Relaxed surfaces of RbHfNO (Pbca)

Miller indices refer to the conventional cell with roughly a = 6.2 Å, b = 12.4 Å, c = 17.3 Å. A slab's termination, or an adsorbate's site, needn't be the most stable one. Unless it was free, the lattice is the bulk crystal's, which may come from another functional.

A (122) slab (48 Hf, 48 N, 48 O and 48 Rb atoms), relaxed in r2SCAN+rVV10 with the first 67 atoms held:
192
Lattice="17.1986 0 0 -8.4592 19.1034 0 0 0 27.3601" pbc="T T F"
Hf 5.356 8.99 11.578
O 0.631 11.795 11.732
O 1.385 16.731 11.789
O 12.029 3.12 12.15
N 14.746 4.866 12.228
O -1.553 8.037 12.245
O 8.682 11.552 12.214
Hf 3.135 15.826 12.159
Rb 11.817 6.149 12.33
Rb 7.528 15.728 12.277
Hf -5.62 15.757 12.296
Hf -0.934 6.137 12.432
Rb 3.116 6.104 12.42
Rb -1.173 15.682 12.366
Hf 7.509 6.068 12.569
N 12.477 8.996 12.6
O 6.497 7.794 12.727
N 10.109 14.482 12.71
N 4.25 10.136 12.765
O 14.791 1.634 12.94
N 8.579 18.396 12.902
N 2.72 14.05 12.957
N 8.811 0.432 13.066
Hf 13.779 3.361 13.098
Rb 0.974 3.325 13.247
Hf 5.024 3.292 13.235
Rb 9.471 3.28 13.337
Rb -3.197 12.85 13.301
O 5.643 1.391 13.421
N 6.542 4.563 13.439
Hf 1.25 12.775 13.371
Rb 5.3 12.805 13.39
O 9.259 6.308 13.516
Hf 9.694 12.706 13.507
O 4.147 16.98 13.453
O 11.444 11.801 13.878
O -5.001 16.738 13.935
Hf 15.932 0.439 14.088
Rb 11.688 0.649 14.093
Hf 7.188 0.375 14.215
N 2.065 8.194 14.193
Rb 2.797 0.519 14.349
O -0.225 5.917 14.294
Hf 11.915 9.893 14.282
Rb -0.892 10.087 14.318
N -0.268 13.695 14.271
Hf 3.172 9.829 14.409
N 3.554 3.718 14.506
N -1.833 17.593 14.494
Rb 7.415 9.957 14.575
O 1.96 11.41 14.655
O 6.499 15.188 14.851
Rb 1.044 16.64 14.931
N 13.364 3.776 15
N 10.292 9.004 15.011
Hf 5.288 16.768 15.097
O -0.055 1.577 15.212
Rb -3.077 6.974 15.157
N 8.727 12.902 15.235
Rb 9.352 16.51 15.188
Hf -3.456 16.704 15.224
Hf 9.73 7.119 15.291
N 6.394 18.404 15.313
Rb 5.23 6.845 15.413
Hf 0.987 7.055 15.417
O -3.738 9.86 15.571
O -2.985 14.796 15.628
Rb 12.126 0.307 7.693
Rb 8.091 10.134 7.973
O 6.104 18.65 8.212
Rb -5.506 17.386 8.386
Hf 7.618 17.629 8.417
O -0.616 4.918 8.489
N 2.061 6.727 8.53
Rb -0.691 8.072 8.532
Hf 3.091 8.306 8.736
O -4.74 14.396 8.683
N 7.131 12.969 8.927
Hf -2.204 18.704 8.862
Hf 11.611 8.037 8.962
N 12.841 2.507 9.108
O 10.676 9.649 9.142
O 1.898 9.708 9.053
N -2.838 16.913 9.143
Rb 15.729 2.23 9.186
N 4.814 0.863 9.329
O 2.258 3.446 9.287
Rb 1.097 15.299 9.337
Hf 1.048 5.118 9.357
Rb 14.003 5.105 9.367
Rb 4.919 5.29 9.38
Hf 9.212 5.342 9.47
Rb 9.761 14.471 9.459
N 7.206 16.097 9.495
O 8.793 18.785 9.461
Hf 5.918 14.553 9.658
Hf -3.243 14.956 9.696
O 13.387 7.985 9.783
O 9.744 3.533 9.905
N 10.607 6.651 9.862
O -1.493 13.766 9.87
N -2.032 10.356 10.018
O -0.663 18.896 10.063
Hf 3.362 2.106 10.234
Rb -5.104 11.844 10.213
Hf 11.399 2.409 10.387
O 4.123 7.922 10.376
N 6.376 10.246 10.433
N 4.069 15.295 10.391
Rb 3.383 11.934 10.514
N 7.67 5.64 10.602
Hf -0.992 11.962 10.557
N 10.949 0.458 10.651
Hf 7.306 11.98 10.665
Rb 7.224 2.52 10.761
O -6.351 17.07 10.986
Rb 5.262 18.565 10.991
N 0.591 5.707 11.244
O 4.418 3.398 11.342
O 6.312 13.561 11.338
Hf -7.493 18.675 11.272
Hf -3.096 8.999 11.409
N -2.53 11.052 11.39
Hf 0.896 18.661 11.357
N 2.278 1.053 11.513
Rb 1.124 8.926 11.554
N -3.935 14.992 11.564
Rb 9.451 8.908 11.694
Rb -3.644 18.303 11.805
Rb -1.233 4.098 15.764
Rb 7.647 4.374 15.915
O 4.447 9.593 15.902
O 7.74 1.158 15.963
Hf -1.255 13.847 16.016
Rb 3.297 13.834 16.046
O 11.276 6.03 16.144
Rb -5.432 13.467 16.052
N 7.963 7.138 16.158
Hf 7.239 13.804 16.162
N 10.434 2.923 16.31
Hf 3.23 4.124 16.402
Hf 12 4.174 16.363
O 2.175 5.819 16.495
N -0.249 8.109 16.61
N 3.933 16.745 16.57
N 5.904 12.447 16.681
N -1.721 12.129 16.874
N -4.166 17.712 16.876
Rb 5.146 1.334 17.023
Hf 0.482 1.568 17.134
Rb 13.418 1.113 17.166
N 2.077 2.694 17.177
Hf 9.147 1.747 17.251
Hf -3.109 10.7 17.282
Hf 5.352 10.603 17.396
O -0.438 15.129 17.351
O -7.246 18.777 17.446
O 4.971 4.107 17.489
Rb 9.648 10.709 17.473
Rb 1.414 10.82 17.54
O 10.062 0.019 17.649
N -6.379 15.672 17.691
O 7.913 14.847 17.84
Hf -5.793 17.539 17.93
Rb -0.917 17.783 17.857
N -4.674 11.545 18.026
O 13.131 3.907 18.066
Hf 7.777 7.611 18.081
Rb 12.01 8.174 18.088
N -1.014 2.617 18.214
O 6.756 9.351 18.177
Hf 2.953 17.611 18.151
Hf -1.102 7.731 18.287
O 1.892 13.353 18.293
O -2.553 8.991 18.387
Rb 6.745 17.56 18.377
N 7.862 2.885 18.481
N -1.539 5.767 18.468
O 9.538 7.849 18.73
Rb -3.577 13.901 18.826
Hf 9.547 14.825 18.788
Hf 14.916 3.987 18.861
Hf 6.381 4.118 18.923
N 4.115 10.832 18.862
Hf 0.749 14.684 18.87
Rb 1.205 4.746 19.012
N 7.053 5.899 19.032
Rb 9.927 5.083 19.149
N 1.806 16.227 19.148
O 4.351 18.384 19.138
Rb 4.407 13.607 19.288
Rb 5.159 8.889 20.423

A (122) slab (48 Hf, 48 N, 48 O and 48 Rb atoms), relaxed in r2SCAN+rVV10 with the first 67 atoms held:
192
Lattice="17.1986 0 0 -8.4592 19.1034 0 0 0 27.3601" pbc="T T F"
Hf 5.356 8.99 11.578
O 0.631 11.795 11.732
O 1.385 16.731 11.789
O 12.029 3.12 12.15
N 14.746 4.866 12.228
O -1.553 8.037 12.245
O 8.682 11.552 12.214
Hf 3.135 15.826 12.159
Rb 11.817 6.149 12.33
Rb 7.528 15.728 12.277
Hf -5.62 15.757 12.296
Hf -0.934 6.137 12.432
Rb 3.116 6.104 12.42
Rb -1.173 15.682 12.366
Hf 7.509 6.068 12.569
N 12.477 8.996 12.6
O 6.497 7.794 12.727
N 10.109 14.482 12.71
N 4.25 10.136 12.765
O 14.791 1.634 12.94
N 8.579 18.396 12.902
N 2.72 14.05 12.957
N 8.811 0.432 13.066
Hf 13.779 3.361 13.098
Rb 0.974 3.325 13.247
Hf 5.024 3.292 13.235
Rb 9.471 3.28 13.337
Rb -3.197 12.85 13.301
O 5.643 1.391 13.421
N 6.542 4.563 13.439
Hf 1.25 12.775 13.371
Rb 5.3 12.805 13.39
O 9.259 6.308 13.516
Hf 9.694 12.706 13.507
O 4.147 16.98 13.453
O 11.444 11.801 13.878
O -5.001 16.738 13.935
Hf 15.932 0.439 14.088
Rb 11.688 0.649 14.093
Hf 7.188 0.375 14.215
N 2.065 8.194 14.193
Rb 2.797 0.519 14.349
O -0.225 5.917 14.294
Hf 11.915 9.893 14.282
Rb -0.892 10.087 14.318
N -0.268 13.695 14.271
Hf 3.172 9.829 14.409
N 3.554 3.718 14.506
N -1.833 17.593 14.494
Rb 7.415 9.957 14.575
O 1.96 11.41 14.655
O 6.499 15.188 14.851
Rb 1.044 16.64 14.931
N 13.364 3.776 15
N 10.292 9.004 15.011
Hf 5.288 16.768 15.097
O -0.055 1.577 15.212
Rb -3.077 6.974 15.157
N 8.727 12.902 15.235
Rb 9.352 16.51 15.188
Hf -3.456 16.704 15.224
Hf 9.73 7.119 15.291
N 6.394 18.404 15.313
Rb 5.23 6.845 15.413
Hf 0.987 7.055 15.417
O -3.738 9.86 15.571
O -2.985 14.796 15.628
Rb 12.14 0.353 7.67
Rb 8.078 10.129 7.969
O 6.095 18.662 8.225
Rb -5.516 17.399 8.385
Hf 7.609 17.639 8.418
O -0.62 4.929 8.494
N 2.058 6.733 8.53
Rb -0.685 8.071 8.515
Hf 3.094 8.308 8.735
O -4.753 14.382 8.698
N 7.129 12.972 8.926
Hf -2.214 18.697 8.864
Hf 11.589 8.065 8.968
N 12.856 2.517 9.125
O 1.905 9.716 9.051
N -2.855 16.908 9.142
O 10.654 9.672 9.178
N 4.806 0.859 9.327
Rb 15.74 2.244 9.251
O 2.252 3.447 9.289
Rb 1.112 15.325 9.323
Hf 1.047 5.123 9.358
Rb 13.994 5.118 9.355
Rb 4.924 5.292 9.377
Rb 9.747 14.487 9.432
Hf 9.21 5.359 9.464
N 7.2 16.102 9.491
O 8.793 18.787 9.462
Hf 5.917 14.555 9.657
Hf -3.253 14.949 9.698
O 13.378 8.009 9.77
O 9.756 3.55 9.89
N 10.6 6.67 9.872
O -1.488 13.774 9.871
N -1.966 10.331 10.039
O -0.678 18.884 10.073
Hf 3.359 2.108 10.233
Rb -5.214 11.87 10.348
Hf 11.4 2.415 10.386
O 4.123 7.923 10.376
N 6.374 10.25 10.435
N 4.065 15.294 10.39
Rb 3.39 11.932 10.511
N 10.933 0.466 10.636
N 7.67 5.639 10.603
Hf -0.975 11.977 10.551
Rb 7.23 2.526 10.749
Hf 7.306 11.982 10.663
O -6.349 17.07 10.985
Rb 5.249 18.572 10.989
N 0.592 5.707 11.246
O 4.419 3.397 11.341
N -2.536 11.042 11.336
O 6.312 13.562 11.337
Hf -7.492 18.675 11.273
Hf -3.1 8.989 11.405
Hf 0.889 18.66 11.357
N 2.275 1.055 11.513
Rb 1.125 8.922 11.549
N -3.936 14.983 11.57
Rb 9.43 8.899 11.704
Rb -3.645 18.306 11.807
Rb -1.231 4.095 15.758
Rb 7.648 4.374 15.914
O 4.446 9.597 15.905
O 7.738 1.154 15.964
Hf -1.256 13.848 16.016
Rb 3.294 13.83 16.049
O 11.273 6.027 16.144
Rb -5.444 13.471 16.064
N 7.961 7.14 16.155
Hf 7.24 13.807 16.16
N 10.43 2.918 16.301
Hf 3.229 4.123 16.404
Hf 11.997 4.17 16.362
O 2.177 5.819 16.495
N -0.24 8.121 16.606
N 3.93 16.742 16.566
N 5.905 12.447 16.673
N -1.723 12.128 16.87
N -4.171 17.712 16.872
Rb 5.145 1.334 17.026
Hf 0.478 1.569 17.135
Rb 13.412 1.113 17.169
Hf 9.147 1.746 17.249
N 2.076 2.694 17.179
Hf -3.101 10.694 17.281
Hf 5.358 10.608 17.396
O -0.435 15.125 17.352
O -7.251 18.774 17.445
O 4.973 4.107 17.488
Rb 9.657 10.704 17.49
O 10.061 0.015 17.649
Rb 1.423 10.796 17.555
N -6.377 15.672 17.724
O 7.905 14.858 17.835
Hf -5.794 17.545 17.933
Rb -0.917 17.781 17.861
N -4.666 11.543 18.027
O 13.111 3.898 18.071
Hf 7.779 7.611 18.079
Rb 12.024 8.144 18.097
Hf 2.952 17.606 18.15
N -1.023 2.611 18.206
O 6.759 9.352 18.175
Hf -1.106 7.722 18.276
O 1.891 13.342 18.296
N -1.56 5.761 18.415
O -2.552 8.991 18.383
Rb 6.752 17.581 18.378
N 7.863 2.886 18.479
O 9.543 7.851 18.722
Hf 14.907 3.988 18.849
Rb -3.598 13.897 18.84
Hf 9.524 14.848 18.81
Hf 6.382 4.119 18.921
N 4.124 10.832 18.862
Hf 0.75 14.676 18.871
Rb 1.191 4.748 19.016
N 7.055 5.901 19.03
N 1.81 16.217 19.146
O 4.35 18.377 19.136
Rb 9.93 5.079 19.156
Rb 4.408 13.615 19.292
Rb 5.146 8.876 20.414

A (113) slab (48 Hf, 48 N, 48 O and 48 Rb atoms), relaxed in r2SCAN+rVV10 with the first 74 atoms held:
192
Lattice="13.5301 0 0 -5.1984 23.6597 0 0 0 28.349" pbc="T T F"
Rb 0.54 0.336 11.862
O 5.898 2.116 11.934
Rb -0.624 5.995 11.918
Rb -3.299 17.851 11.89
Rb -1.929 11.802 12.241
Rb 7.483 20.371 12.168
Rb 11.377 2.519 12.491
O 4.855 6.397 12.475
Rb 10.213 8.177 12.547
Rb 8.853 14.322 12.519
N 6.672 9.067 12.566
O 1.455 19.393 12.664
N 4.495 20.748 12.721
Hf 6.018 17.007 12.819
N -0.329 8.744 12.902
Hf 4.679 22.716 12.921
O 2.843 23.539 12.859
Hf 7.549 10.791 13.02
Hf 8.901 4.908 13.099
N 6.105 15.038 13.098
N -2.506 20.426 13.056
O 4.125 17.569 13.16
N 1.939 3.406 13.288
Hf 7.13 1.578 13.42
Hf 5.012 13.408 13.42
N -0.919 14.685 13.465
Hf 3.29 19.364 13.489
O 10.794 5.27 13.648
Hf 6.16 7.438 13.588
N 8.445 3.053 13.655
Rb 3.633 10.162 13.948
Rb 4.687 4.013 13.98
O 7.739 6.265 14.015
O 6.244 11.944 14.017
Rb 2.013 15.869 13.952
O 7.18 17.975 14.14
Rb 0.533 21.85 14.095
O 9.128 10.411 14.209
Rb 2.244 6.537 14.254
O -3.467 16.442 14.332
O 8.568 22.121 14.334
Rb 3.288 0.714 14.369
Rb 0.764 12.517 14.397
Rb -0.856 18.225 14.401
N 13.06 1.674 14.694
O 5.513 23.116 14.701
Hf -3.383 20.948 14.761
Hf 0.846 3.149 14.929
Hf -0.513 9.023 14.86
N 3.696 13.702 14.884
Hf -2.234 14.979 14.93
N 6.036 1.321 15.061
O -1.347 10.818 15.189
Hf 7.407 23.479 15.25
N 5.284 7.961 15.293
N 10.202 13.348 15.251
Hf 8.758 17.596 15.329
Hf 11.629 5.67 15.428
N 3.107 19.642 15.447
O -0.066 4.847 15.49
Hf 10.289 11.38 15.53
N 11.812 7.638 15.628
O 1.323 8.993 15.685
Rb 7.454 14.064 15.83
N -3.895 19.32 15.783
Rb 6.095 20.209 15.802
Rb 10.129 2.208 15.858
O -2.078 21.989 15.874
Rb 4.706 16.584 16.108
Rb 8.824 8.016 16.181
O 2.078 2.61 16.415
Rb 3.402 22.392 16.431
Rb 7.435 4.39 16.487
Rb 6.076 10.536 16.459
Rb 0.423 21.012 7.99
Rb 2.555 9.114 8.104
Rb 2.419 0.502 8.299
N 9.447 13.044 8.728
O 7.347 10.551 8.824
Rb -0.439 12.004 8.779
N 12.386 1.025 8.861
Hf 8.782 20.717 8.969
Hf 12.494 2.884 9.055
Hf 10.253 14.678 9.086
Hf 11.614 8.497 9.169
N 2.337 11.802 9.213
O 4.225 22.885 9.213
N 5.301 0.238 9.256
O 7.025 21.38 9.297
N 4.502 7.41 9.435
Rb 8.077 1.521 9.484
O 10.719 3.56 9.495
Hf 7.709 17.345 9.51
Hf 9.866 5.341 9.648
Hf 8.876 11.262 9.621
N 1.881 18.868 9.583
O -0.133 9.082 9.652
N 8.781 18.961 9.727
Hf 6.048 23.135 9.681
Rb 7.237 7.962 9.76
O 10.444 9.899 9.759
Rb 4.564 19.868 9.793
O 8.868 15.792 9.94
N 11.1 6.831 9.999
Rb 6.397 13.674 9.976
O -3.577 21.794 10.067
Rb 4.99 10.357 10.248
Rb 3.15 16.43 10.181
Rb 5.749 4.533 10.345
O -1.846 14.266 10.331
O 3.008 2.231 10.402
O -0.661 20.361 10.424
O -0.016 3.195 10.668
Rb 1.944 22.003 10.709
Hf 4.559 1.008 10.89
N 2.262 5.472 10.858
N 6.353 17.42 10.851
Hf 2.247 12.651 10.968
Hf 0.523 18.825 10.97
N 8.628 5.226 11.1
Hf 3.536 6.995 11.059
O 1.356 14.477 11.065
Hf 1.87 3.592 11.311
N -0.446 17.091 11.339
Hf -2.018 21.405 11.391
Hf 0.811 9.48 11.467
N 8.264 11.771 11.45
Hf -0.46 15.143 11.561
N 6.063 23.372 11.649
O 2.615 8.691 11.653
N 0.935 11.417 11.837
O 4.127 12.742 11.758
N -1.228 23.107 11.984
N 4.005 5.28 16.365
N 1.843 16.969 16.512
O -1.35 15.644 16.591
N 10.244 5.015 16.7
O 0.162 19.695 16.696
Hf 3.237 13.244 16.788
N 8.044 16.616 16.899
Hf 1.966 18.906 16.882
Hf 6.105 1.135 17.038
Hf 4.795 6.981 16.958
N 3.223 11.296 17.01
N 7.679 23.16 17.249
O 1.421 13.909 17.284
Hf -0.759 21.392 17.29
Hf 2.255 9.561 17.38
Hf 0.53 15.735 17.381
Hf 3.416 3.718 17.46
N 9.954 10.966 17.498
N 0.515 22.914 17.491
Rb 0.833 6.384 17.64
O 7.992 1.532 17.681
O 4.968 2.496 17.947
O 3.438 8.026 17.925
Rb 2.226 0.194 18.004
O 4.623 14.12 18.018
Rb -2.213 18.03 18.101
Rb -0.373 11.956 18.168
O 6.354 6.592 18.282
O 7.439 12.594 18.409
Rb 9.911 14.712 18.373
N 5.208 21.555 18.35
Rb -1.787 8.518 18.556
N 7.526 9.425 18.622
O 5.863 18.488 18.59
Rb -4.46 20.424 18.59
Hf 10.259 5.251 18.668
Hf 7.431 17.124 18.728
O 2.91 19.304 18.697
Hf 6.441 23.045 18.701
N 0.896 9.519 18.766
Hf 8.599 11.042 18.839
O 10.787 1.167 18.854
Rb -0.101 3.206 18.865
N -1.725 20.976 18.914
N 2.674 4.488 19.093
O 12.082 5.502 19.136
O 9.282 7.007 19.052
N 0.44 16.584 19.136
Hf 4.694 19.89 19.181
Hf 9.012 1.843 19.294
Hf 6.055 13.709 19.263
Hf 7.525 7.67 19.38
N 9.12 3.702 19.488
O 8.96 17.836 19.525
N 6.86 15.343 19.621
Rb 3.217 16.382 19.57
Rb 5.556 4.225 20.05
Rb 0.223 19.273 20.245
Rb 2.354 7.374 20.359

A (011) slab (32 Hf, 32 N, 32 O and 32 Rb atoms), relaxed in r2SCAN+rVV10 with the first 70 atoms held:
128
Lattice="6.1299 0 0 0 20.8926 0 0 0 35.3424" pbc="T T F"
Rb 1.737 16.751 12.198
O 2.153 2.017 12.603
O 4.213 7.045 12.619
O 1.917 13.845 12.874
O 3.977 18.873 12.89
Rb 4.393 4.139 13.296
Rb 1.461 9.56 13.321
Rb 1.461 20.055 13.39
Rb 4.802 14.79 13.585
Hf 1.423 2.506 14.405
O 1.148 4.494 14.423
Hf 4.496 7.702 14.501
O 3.977 9.637 14.602
N 5.844 1.521 14.663
N 0.261 17.718 14.701
Hf 4.496 18.323 14.749
N 0.286 11.744 14.821
Hf 1.642 13.199 14.755
N 0.261 7.546 15.087
N 3.326 16.827 15.331
N 3.351 12.629 15.597
Hf 1.431 6.049 15.669
N 3.326 6.654 15.718
Hf 4.706 11.173 15.663
N 2.779 1.958 15.756
O 0.912 14.735 15.816
Hf 1.431 16.671 15.917
Hf 4.488 0.974 16.013
O 4.213 19.878 15.995
Rb 1.737 9.582 16.833
Rb 4.526 4.317 17.028
Rb 4.526 14.812 17.097
Rb 1.328 20.233 17.122
O 0.912 5.499 17.528
O 4.982 10.527 17.544
O 5.218 1.462 17.815
O 1.148 17.327 17.799
Rb 4.802 7.621 18.22
Rb 1.604 13.042 18.246
Rb 1.604 2.644 18.314
Rb 4.393 18.272 18.509
Hf 1.642 5.988 19.329
O 1.917 7.976 19.348
Hf 4.699 11.183 19.425
O 5.218 13.119 19.526
N 2.804 0.308 19.625
N 3.351 5.003 19.587
Hf 4.699 0.913 19.673
N 2.779 15.226 19.745
Hf 1.423 16.681 19.679
N 2.804 11.027 20.011
N 5.869 20.309 20.255
N 5.844 16.11 20.522
Hf 1.634 9.531 20.593
N 5.869 10.136 20.642
Hf 4.488 14.655 20.587
N 0.286 5.44 20.68
O 2.153 18.217 20.74
Hf 1.634 20.153 20.842
O 4.982 2.467 20.919
Hf 4.706 4.456 20.937
Rb 1.328 13.064 21.758
Rb 1.737 2.822 22.047
Rb 4.669 7.799 21.952
Rb 4.669 18.294 22.021
O 2.153 8.981 22.452
O 4.213 14.009 22.468
O 3.977 4.944 22.739
O 1.917 20.809 22.723
Rb 4.393 11.103 23.144
Rb 1.605 15.022 7.447
Rb 1.266 7.173 7.851
O 5.118 15.355 7.956
O 0.95 9.921 8.067
Rb 4.585 11.254 8.568
Rb 4.72 0.693 8.759
O 1.949 0.976 9.478
Hf 1.635 19.919 9.482
Hf 4.712 4.293 9.62
O 5.33 6.133 9.749
Hf 4.692 14.982 9.763
N 3.359 19.192 9.848
Hf 1.397 9.755 9.9
N 2.738 14.493 9.907
N 2.758 8.263 10.034
N 2.91 4.053 10.308
N 5.829 13.441 10.426
N 5.875 3.083 10.636
Hf 1.672 2.549 10.725
Hf 4.51 7.73 10.759
O 2.211 11.384 10.776
N 0.301 19.537 10.839
N 5.832 9.192 10.871
Hf 1.607 13.273 10.963
O 5.037 16.541 11.069
Hf 4.745 18.459 11.107
Rb 1.396 6.202 11.822
Rb 4.646 0.843 12.225
Rb 4.612 11.421 12.169
Rb 1.484 6.118 23.118
Rb 1.518 16.434 23.174
Rb 4.734 0.76 23.521
Hf 1.385 9.395 24.235
O 1.093 11.313 24.273
Hf 4.523 14.581 24.379
N 5.829 8.317 24.503
N 0.298 18.663 24.472
Hf 4.458 4.412 24.617
O 3.919 16.47 24.567
Hf 1.619 20.124 24.583
N 0.255 3.879 24.706
N 0.301 14.414 24.917
N 3.22 2.909 25.034
N 3.372 19.591 25.308
N 3.392 13.361 25.435
Hf 4.733 18.099 25.442
N 2.771 8.662 25.495
O 0.8 0.828 25.593
Hf 1.438 12.872 25.579
Hf 1.418 2.668 25.722
O 4.181 5.985 25.865
Hf 4.495 7.935 25.861
Rb 1.41 6.269 26.583
Rb 1.545 16.6 26.775
O 5.18 17.933 27.275
O 1.012 12.499 27.386
Rb 4.864 20.681 27.491
Rb 4.524 12.832 27.895

A (102) slab (48 Hf, 48 N, 48 O and 48 Rb atoms), relaxed in r2SCAN+rVV10 with the first 88 atoms held:
192
Lattice="12.0618 0 0 0 21.0076 0 0 0 32.208" pbc="T T F"
Rb 0.042 3.353 12.928
Rb 3.192 8.801 12.905
Rb 5.989 13.856 12.928
Rb 2.839 19.305 12.905
Rb 6.073 3.269 13.044
Rb 12.02 13.773 13.044
Rb 9.223 8.562 13.238
Rb 8.869 19.066 13.238
N 3.588 1.839 13.463
N 11.825 6.216 13.508
N 2.443 12.342 13.463
N 6.268 16.72 13.508
N 5.794 7.408 13.722
N 0.237 17.912 13.722
N 8.474 1.282 13.767
N 9.619 11.786 13.767
Rb 3.192 5.062 13.992
Rb 2.839 15.566 13.992
Rb 0.042 10.355 14.186
Rb 5.989 20.859 14.186
Rb 9.223 4.823 14.325
Rb 6.073 10.272 14.302
Rb 8.869 15.327 14.325
Rb 12.02 20.775 14.302
Hf 3.23 1.614 15.407
O 11.014 2.434 15.366
Hf 0.152 6.799 15.368
Hf 2.801 12.118 15.407
O 7.079 12.937 15.366
Hf 5.879 17.302 15.368
Hf 6.183 6.68 15.532
O 2.067 7.411 15.459
Hf 11.91 17.184 15.532
O 3.964 17.915 15.459
Hf 9.261 1.487 15.584
N 5.794 4.732 15.573
Hf 8.832 11.991 15.584
N 0.237 15.236 15.573
O 11.014 8.338 15.834
N 3.588 10.331 15.792
O 7.079 18.841 15.834
N 2.443 20.835 15.792
O 2.067 3.085 16.124
O 8.098 6.962 16.084
O 3.964 13.589 16.124
O 9.995 17.466 16.084
O 4.983 1.709 16.374
N 8.474 10.22 16.416
O 1.048 12.213 16.374
N 9.619 20.724 16.416
N 11.825 5.314 16.635
Hf 3.23 8.56 16.624
N 6.268 15.818 16.635
Hf 2.801 19.064 16.624
O 8.098 2.636 16.749
Hf 0.152 3.367 16.676
O 9.995 13.14 16.749
Hf 5.879 13.87 16.676
Hf 6.183 3.248 16.84
O 4.983 7.613 16.842
Hf 9.261 8.433 16.801
Hf 11.91 13.752 16.84
O 1.048 18.117 16.842
Hf 8.832 18.936 16.801
Rb 3.192 5.224 17.883
Rb 5.989 10.279 17.906
Rb 2.839 15.728 17.883
Rb 0.042 20.783 17.906
Rb 12.02 10.195 18.022
Rb 6.073 20.699 18.022
Rb 9.223 4.985 18.216
Rb 8.869 15.489 18.216
N 2.443 8.765 18.441
N 3.588 19.269 18.441
N 11.825 2.639 18.486
N 6.268 13.143 18.486
N 5.794 3.831 18.7
N 9.619 8.208 18.745
N 0.237 14.334 18.7
N 8.474 18.712 18.745
Rb 3.192 1.485 18.97
Rb 2.839 11.989 18.97
Rb 0.042 6.778 19.164
Rb 5.989 17.282 19.164
Rb 9.223 1.246 19.303
Rb 6.073 6.694 19.28
Rb 8.869 11.75 19.303
Rb 12.02 17.198 19.28
Rb 0.104 6.52 7.962
Rb 0.047 17.276 8.029
Rb 5.562 16.6 8.135
N 2.605 16.248 8.612
Rb 3.06 8.871 8.834
N 0.109 9.052 8.875
Rb 3.099 19.09 9.015
N 5.984 19.544 8.974
N 9.979 15.883 9.123
Rb 11.858 13.831 9.168
Rb 8.681 18.798 9.246
Rb 9.403 8.685 9.381
O 10.791 6.085 10.392
O 7.143 16.658 10.437
Hf 3.199 5.164 10.451
Hf 0.251 10.135 10.482
Hf 2.756 15.725 10.47
Hf 5.825 20.795 10.487
O 3.897 0.403 10.6
Hf 9.176 5.036 10.628
Hf 6.184 10.341 10.63
N 0.125 18.941 10.607
Hf 11.864 20.811 10.599
N 5.657 8.5 10.684
O 2.182 10.733 10.654
O 10.985 11.667 10.749
Hf 8.888 15.668 10.714
N 3.46 13.883 10.814
O 7.131 1.319 10.864
N 2.443 3.523 11.006
O 2.018 6.583 11.058
O 8.012 10.461 11.243
O 10.076 0.069 11.275
O 3.94 17.139 11.307
N 8.678 13.789 11.439
O 0.942 15.841 11.394
O 4.849 5.409 11.463
N 9.5 3.44 11.607
O 7.987 6.207 11.646
Hf 2.815 1.648 11.665
Hf 0.093 6.934 11.687
Hf 3.207 12.117 11.652
Hf 5.867 17.492 11.724
O 1.039 0.689 11.821
Hf 8.807 1.541 11.837
Hf 6.104 6.91 11.844
Hf 9.314 11.969 11.795
N 11.83 8.835 11.93
O 5.052 11.27 11.878
Hf 11.816 17.343 11.875
N 6.183 19.454 11.895
O 9.924 16.759 12.084
O 3.893 14.296 20.124
N 5.799 1.212 20.278
N 0.152 11.601 20.313
Hf 5.785 13.712 20.333
O 11.083 19.784 20.33
Hf 0.073 3.137 20.364
Hf 2.776 8.506 20.371
O 7.07 9.358 20.387
Hf 3.283 19.085 20.413
Hf 6.124 3.113 20.521
Hf 8.846 8.399 20.543
Hf 11.898 13.562 20.484
O 1.957 3.84 20.562
N 3.469 6.607 20.601
Hf 9.238 18.937 20.556
O 10.88 4.638 20.745
O 6.973 15.213 20.814
N 2.647 17.266 20.769
O 4.045 9.978 20.933
O 9.971 13.916 20.901
O 1.981 20.594 20.965
O 8.049 3.464 21.15
N 8.474 6.524 21.202
O 1.1 8.728 21.344
N 9.491 17.171 21.394
N 11.688 1.547 21.524
Hf 2.857 15.387 21.494
O 4.954 19.388 21.459
Hf 3.145 5.011 21.58
O 9.928 9.644 21.608
Hf 5.833 10.243 21.609
N 6.156 12.113 21.601
O 8.212 20.321 21.554
Hf 0.153 20.713 21.578
Hf 11.856 10.259 21.721
Hf 8.787 15.33 21.738
Hf 6.282 20.92 21.726
O 4.76 3.962 21.816
Hf 9.23 4.883 21.757
O 1.112 14.397 21.771
Rb 3.372 1.362 22.827
Rb 2.65 12.256 22.962
Rb 5.827 17.223 23.04
N 3.948 15.172 23.085
N 12.015 11.51 23.234
Rb 9.13 11.964 23.193
N 6.14 0.995 23.333
Rb 9.091 1.176 23.374
N 8.636 14.806 23.596
Rb 11.593 14.455 24.073
Rb 6.135 3.526 24.246
Rb 6.078 13.779 24.179
